Relaxed surfaces of YCo3B2 (P6/mmm)

Miller indices refer to the conventional cell with roughly a = 5.0 Å, c = 3.0 Å. A slab's termination, or an adsorbate's site, needn't be the most stable one. Unless it was free, the lattice is the bulk crystal's, which may come from another functional.

A (10-11) slab with N added as an adsorbate (12 B, 18 Co, 1 N and 6 Y atoms), relaxed in RPBE with the first 21 atoms held:
37
Lattice="5.8827 0 0 1.5647 9.1089 0 0 0 22.7737" pbc="T T F"
Co 5.891 5.584 6.799
B 4.148 4.768 6.954
B 0.18 0.111 7.101
Y 4.209 7.771 7.325
Y 0.694 2.967 7.368
Co 2.394 5.312 7.71
Co 3.502 3.033 7.798
Co 7.103 7.529 7.775
Co 4.468 0.813 7.854
B 2.6 1.301 8.417
B 6.444 5.734 8.6
Co 0.843 0.415 8.941
Co 4.58 4.954 8.948
B 2.666 4.084 9.282
B 6.426 8.613 9.325
Co 3.046 0.072 10.035
Co 1.971 2.329 10.137
Y 4.912 2.329 10.137
Y 2.753 6.884 10.137
Co 5.695 6.884 10.137
Co 0.896 4.587 10.239
B 4.96 5.152 10.947
B 1.278 0.57 10.976
Co 3.103 4.27 11.308
Co 6.81 8.813 11.324
B 4.965 8.026 11.677
B 1.333 3.379 11.834
Co 0.492 1.615 12.44
Co 5.385 3.879 12.435
Co 4.255 6.256 12.434
Co 3.125 8.455 12.539
Y 1.293 6.029 12.925
Y 3.296 1.676 13.009
B 7.272 8.977 13.304
B 3.845 4.74 13.514
Co 5.534 8.171 13.486
N 4.166 3.505 13.976

A (10-11) slab with N added as an adsorbate (12 B, 18 Co, 1 N and 6 Y atoms), relaxed in RPBE with the first 21 atoms held:
37
Lattice="5.8827 0 0 1.5647 9.1089 0 0 0 22.7737" pbc="T T F"
Co 5.891 5.584 6.799
B 4.148 4.768 6.954
B 0.18 0.111 7.101
Y 4.209 7.771 7.325
Y 0.694 2.967 7.368
Co 2.394 5.312 7.71
Co 3.502 3.033 7.798
Co 7.103 7.529 7.775
Co 4.468 0.813 7.854
B 2.6 1.301 8.417
B 6.444 5.734 8.6
Co 0.843 0.415 8.941
Co 4.58 4.954 8.948
B 2.666 4.084 9.282
B 6.426 8.613 9.325
Co 3.046 0.072 10.035
Co 1.971 2.329 10.137
Y 4.912 2.329 10.137
Y 2.753 6.884 10.137
Co 5.695 6.884 10.137
Co 0.896 4.587 10.239
B 4.949 5.157 10.939
B 1.271 0.603 10.973
Co 3.075 4.262 11.343
Co 6.881 8.801 11.296
B 5.042 8.024 11.658
B 1.297 3.354 11.835
Co 5.343 3.9 12.415
Co 0.412 1.645 12.49
Co 4.322 6.275 12.475
Co 3.225 8.472 12.457
Y 1.3 6.06 12.946
Y 3.229 1.845 13.037
B 3.752 4.626 13.174
Co 5.584 8.311 13.419
B 1.697 8.919 13.526
N 5.07 0.763 13.926

A (10-11) slab with N added as an adsorbate (12 B, 18 Co, 1 N and 6 Y atoms), relaxed in RPBE with the first 21 atoms held:
37
Lattice="5.8827 0 0 1.5647 9.1089 0 0 0 22.7737" pbc="T T F"
Co 5.891 5.584 6.799
B 4.148 4.768 6.954
B 0.18 0.111 7.101
Y 4.209 7.771 7.325
Y 0.694 2.967 7.368
Co 2.394 5.312 7.71
Co 3.502 3.033 7.798
Co 7.103 7.529 7.775
Co 4.468 0.813 7.854
B 2.6 1.301 8.417
B 6.444 5.734 8.6
Co 0.843 0.415 8.941
Co 4.58 4.954 8.948
B 2.666 4.084 9.282
B 6.426 8.613 9.325
Co 3.046 0.072 10.035
Co 1.971 2.329 10.137
Y 4.912 2.329 10.137
Y 2.753 6.884 10.137
Co 5.695 6.884 10.137
Co 0.896 4.587 10.239
B 1.226 0.616 11.019
B 4.992 5.131 10.966
Co 3.146 4.261 11.245
Co 6.771 8.8 11.335
B 4.908 8.022 11.658
B 1.413 3.391 11.852
Co 5.278 3.855 12.542
Co 4.281 6.228 12.493
Co 3.095 8.435 12.543
Co 0.378 1.488 12.647
Y 3.164 1.731 12.949
Y 1.288 5.944 12.998
B 3.66 4.563 13.138
N 1.012 3.152 13.231
B 7.201 8.844 13.335
Co 5.436 8.138 13.472

A (10-11) slab (12 B, 18 Co and 6 Y atoms), relaxed in RPBE with the first 21 atoms held:
36
Lattice="5.8827 0 0 1.5647 9.1089 0 0 0 22.7737" pbc="T T F"
Co 5.891 5.584 6.799
B 4.148 4.768 6.954
B 0.18 0.111 7.101
Y 4.209 7.771 7.325
Y 0.694 2.967 7.368
Co 2.394 5.312 7.71
Co 3.502 3.033 7.798
Co 7.103 7.529 7.775
Co 4.468 0.813 7.854
B 2.6 1.301 8.417
B 6.444 5.734 8.6
Co 0.843 0.415 8.941
Co 4.58 4.954 8.948
B 2.666 4.084 9.282
B 6.426 8.613 9.325
Co 3.046 0.072 10.035
Co 1.971 2.329 10.137
Y 4.912 2.329 10.137
Y 2.753 6.884 10.137
Co 5.695 6.884 10.137
Co 0.896 4.587 10.239
B 1.275 0.574 10.992
B 4.965 5.156 10.95
Co 3.099 4.243 11.333
Co 6.808 8.814 11.327
B 4.942 8.032 11.673
B 1.341 3.357 11.856
Co 5.355 3.844 12.42
Co 0.438 1.625 12.476
Co 4.285 6.239 12.499
Co 3.112 8.456 12.564
Y 3.245 1.687 12.902
Y 1.295 5.997 12.946
B 3.759 4.546 13.173
B 7.239 8.999 13.321
Co 5.497 8.181 13.476
